Relaxed surfaces of Ba3GeO (Pnma)

Miller indices refer to the conventional cell with roughly a = 7.6 Å, b = 10.7 Å, c = 7.5 Å. A slab's termination, or an adsorbate's site, needn't be the most stable one. Unless it was free, the lattice is the bulk crystal's, which may come from another functional.

A (201) slab (48 Ba, 16 Ge and 16 O atoms), relaxed in r2SCAN+rVV10:
80
Lattice="10.6999 0 0 0 16.8317 0 0 0 29.3393" pbc="T T F"
Ba 2.961 16.209 7.653
O 4.849 15.18 8.317
Ge 2.71 6.427 8.556
Ba 0.391 3.804 8.829
Ba 2.769 9.689 8.828
Ba 5.007 3.816 8.871
Ba 5.043 12.877 9.078
Ba 0.148 12.486 9.197
O 5.214 10.038 9.732
O 0.114 10.082 9.712
Ba 10.625 7.463 9.947
Ge 2.695 1.694 9.975
Ge 8.184 2.004 10.023
Ba 7.872 10.267 9.988
Ba 5.428 7.431 10.117
Ba 6.011 16.368 10.109
Ba 10.3 16.391 10.252
Ge 8.055 13.375 11.044
O 0.036 5.076 11.246
O 5.34 5.007 11.285
Ba 8.043 4.807 11.415
Ge 2.552 13.135 11.4
Ba 2.669 5.356 11.645
Ba 4.767 10.58 12.232
Ba 0.438 10.434 12.302
Ba 0.301 2.604 12.426
Ba 5.07 2.552 12.441
Ba 2.738 16.32 12.467
Ge 7.99 8.356 12.699
O 10.691 16.724 12.819
O 5.384 16.702 12.925
Ba 8.019 0.411 13.19
Ge 2.693 8.237 13.352
Ba 5.774 14.107 13.373
Ba 10.32 14.087 13.418
Ba 5.706 6.193 13.834
Ba 10.349 6.252 13.769
Ba 7.995 11.152 14.449
Ge 8.053 3.493 14.537
O 5.329 11.734 14.657
O 10.679 11.681 14.683
Ge 2.703 3.091 14.802
Ba 2.645 12.263 14.89
Ba 0.356 0.39 15.505
Ba 5 0.332 15.57
Ba 4.97 9.329 15.921
Ba 0.424 9.308 15.966
Ge 8.043 15.178 15.988
Ba 2.669 6.172 16.149
O 0.034 6.713 16.414
O 5.341 6.691 16.52
Ge 2.64 15.059 16.64
Ba 5.651 3.98 16.913
Ba 10.42 4.032 16.898
Ba 8.088 7.096 16.873
Ba 5.788 12.982 17.038
Ba 10.117 12.835 17.107
Ba 8.019 1.228 17.694
Ba 2.693 1.776 17.925
Ge 7.902 10.28 17.94
O 5.386 1.508 18.094
O 10.69 1.576 18.054
Ge 2.705 10.04 18.296
Ba 4.95 7.025 19.087
Ba 0.661 7.048 19.23
Ba 0.078 15.985 19.222
Ge 2.834 4.58 19.316
Ge 8.045 4.889 19.365
Ba 2.522 13.148 19.351
Ba 5.275 15.952 19.393
O 5.464 13.333 19.627
O 10.564 13.378 19.607
Ba 5.498 10.929 20.142
Ba 10.393 10.538 20.261
Ba 5.741 2.779 20.511
Ba 10.357 2.768 20.468
Ba 8.119 13.726 20.512
Ge 8.06 0.156 20.783
O 10.199 8.236 21.023
Ba 8.311 7.207 21.686

A (211) slab (48 Ba, 16 Ge and 16 O atoms), relaxed in r2SCAN+rVV10 with the first 35 atoms held:
80
Lattice="13.0744 0 0 4.439 14.4476 0 0 0 29.3163" pbc="T T F"
Ge 4.45 0.639 12.32
Ba 12.535 4.338 12.342
Ba 7.925 11.916 12.561
Ba 10.63 1.015 12.683
Ge 6.67 7.629 12.7
Ba 5.998 4.075 12.768
Ba 12.849 8.121 12.873
Ba 14.462 11.654 12.986
O 13.135 1.881 13.348
O 15.355 9.105 13.348
Ba 3.173 6.557 13.71
Ba 4.785 10.089 13.824
Ba 11.637 14.135 13.929
Ba 2.566 2.748 14.014
Ge 10.965 10.582 13.996
Ba 9.71 6.294 14.136
Ge 8.745 3.123 14.376
Ba 5.1 13.872 14.354
O 4.439 4.498 14.962
O 6.658 11.722 14.962
Ge 13.207 5.873 15.547
Ba 8.217 9.572 15.569
Ba 12.243 2.703 15.788
Ba 6.312 6.249 15.91
Ge 15.427 12.863 15.928
Ba 14.754 9.309 15.995
Ba 8.531 13.355 16.1
Ba 5.705 2.44 16.214
O 8.817 7.115 16.575
O 11.037 14.339 16.575
Ba 11.929 11.791 16.937
Ba 9.103 0.875 17.051
Ge 2.208 1.368 17.223
Ba 2.88 4.921 17.156
Ba 11.323 7.982 17.241
Ba 13.688 2.848 7.899
O 2.203 1.28 8.809
Ba 7.722 13.452 8.967
Ba 12.649 6.75 9.299
Ba 14.852 13.115 9.484
Ge 11.058 2.339 9.705
Ba 4.131 2.672 9.721
Ba 5.575 6.072 9.725
Ba 6.489 9.96 9.758
Ge 13.048 9.852 9.996
O 6.627 3.94 10.244
O 8.524 11.193 10.193
Ba 7.762 1.538 10.305
Ba 9.192 4.945 10.414
Ge 2.324 5.258 10.704
Ba 2.847 8.925 10.703
Ba 11.155 12.221 10.758
Ba 0.868 0.925 11.015
Ba 9.77 8.838 11.042
Ge 4.53 12.147 11.139
O 11.068 6.495 11.466
O 13.236 13.784 11.521
Ba 5.557 11.342 17.442
Ba 9.454 4.71 17.579
Ge 4.33 8.215 17.648
O 13.203 9.648 18.327
O 10.883 2.628 18.398
Ge 9.004 11 18.56
Ba 12.414 0.206 18.766
Ge 6.503 3.805 19.008
Ba 8.049 7.848 19.125
Ba 15.468 11.282 19.263
Ba 12.889 4.077 19.419
Ba 10.322 14.367 19.371
Ba 14.248 7.512 19.515
O 4.662 12.466 19.473
O 2.331 5.16 19.683
Ge 13.466 13.65 19.976
Ge 11.036 6.596 20.093
Ba 3.348 2.414 20.178
Ba 4.574 6.07 20.238
Ba 11.639 10.262 20.356
Ba 9.257 2.562 20.528
Ba 6.932 12.705 20.71
O 3.855 0.185 20.792
